BaSr3Cd2Sb4 (Cm)

BaSr3Cd2Sb4 was modelled from Ba2CdSb2 (Cmc21; itself a constructed crystal) by replacing 75% of the Ba by Sr in an ordered pattern.

How was it computed?
The geometry is from HSE06 (our DFT code, 420 eV cutoff) under symmetry constraints. Values from r2SCAN (our DFT code) follow a separate relaxation.

Computing times, on virtual CPUs of a shared AMD EPYC server
Method | k-points | One run
HSE06 (our DFT code) | 3×2×3 | 85 s on 2 CPUs
r2SCAN (our DFT code) | 5×3×5 | 1.9 min on 1 CPU
SCAN (VASP) | 5×3×5 | not given
One run is the wall time to compute the 10-atom cell from scratch, at fixed geometry with those k-points, plus any analysis of its bands, orbitals and charges, which differs between methods. Semilocal runs correct the energies, forces and stresses of HSE06 (our DFT code) for a coarse k-mesh, and a single run's time leaves them out.

Spin-orbit coupling is left out of the properties listed below, though the crystal holds Sb. The HSE06 k-mesh is coarse, which can put its gap about 0.05 eV off.

Where are the atoms?
{"space_group": "Cm (No. 8)", "abc_angstrom": [17.8, 4.795, 8.296], "angles": [90, 90.45, 90], "sites": [["Cd", "2a", 0.5939, 0, 0.3478], ["Cd", "2a", 0.4082, 0, 0.8469], ["Sb", "2a", 0.8247, 0, 0.7681], ["Sb", "2a", 0.1733, 0, 0.264], ["Sb", "2a", 0.5671, 0, 0.7161], ["Sb", "2a", 0.4352, 0, 0.2019], ["Ba", "2a", 0.9663, 0, 0.5015], ["Sr", "2a", 0.0323, 0, 0.0029], ["Sr", "2a", 0.7952, 0, 0.158], ["Sr", "2a", 0.2037, 0, 0.6621]]}

What does the calculation predict?
Band gap (eV): HSE06 gives 1.14, r2SCAN gives 0.96
Formation energy (eV/atom): HSE06 gives −0.980, r2SCAN gives −1.031
Volume per atom (Å³): HSE06 gives 35.40, r2SCAN gives 35.46

In HSE06 the gap is direct. PBEsol in our DFT code disagrees on the band gap, giving 0.61 eV. Local-orbital PBEsol in the program SIESTA disagrees on the band gap, giving 0.66 eV.

What is known of its stability?
At 0 K, HSE06 finds no imaginary vibration at the zone centre. Its HSE06 energy of mixing from Ba2CdSb2 and Sr2CdSb2 in the Cmc21 structure is +15 meV/atom.